Relaxed surfaces of Ga6N5 (P3m1)

Miller indices refer to the conventional cell with roughly a = 3.2 Å, c = 15.1 Å. A slab's termination, or an adsorbate's site, needn't be the most stable one. Unless it was free, the lattice is the bulk crystal's, which may come from another functional.

A (0001) slab (Ga6N5), relaxed in r2SCAN with the first 4 atoms held:
11
Lattice="3.1747 0 0 -1.5873 2.7493 0 0 0 27.0214" pbc="T T F"
N 0 1.833 11.544
Ga 0 0 12.188
N 0 0 14.139
Ga 0 1.833 14.784
Ga 0 0 6.954
N 0 0 8.96
Ga 0 1.833 9.582
N 0 1.833 16.749
Ga 0 0 17.379
N 0 0 19.365
Ga 0 1.833 20.024
